Relaxed surfaces of Ni11Pd6Au4 (C2/m)

Miller indices refer to the conventional cell with roughly a = 4.6 Å, b = 8.0 Å, c = 15.0 Å, beta = 95.9°. A slab's termination, or an adsorbate's site, needn't be the most stable one. Unless it was free, the lattice is the bulk crystal's, which may come from another functional.

A (001) slab (4 Au, 11 Ni and 6 Pd atoms, net moment 11.3 μB), relaxed in r2SCAN:
21
Lattice="4.6261 0 0 -2.3131 4.0241 0 0 0 26.9944" pbc="T T F"
Au 2.337 1.34 7.044
Au 0.024 2.685 7.044
Ni 0.024 0 7.266
Pd 3.101 0 9.498
Pd 0.784 1.339 9.497
Pd -1.529 2.685 9.497
Ni 1.54 0 11.582
Ni -0.76 1.334 11.582
Ni 1.553 2.69 11.582
Ni 0 0 13.497
Ni 2.313 1.341 13.497
Ni 0 2.683 13.497
Ni 3.086 0 15.412
Ni 0.76 1.334 15.412
Ni 3.073 2.69 15.412
Pd 1.525 0 17.497
Pd 3.842 1.339 17.497
Pd 1.529 2.685 17.497
Ni 4.602 0 19.728
Au 2.289 1.34 19.951
Au -0.024 2.685 19.951
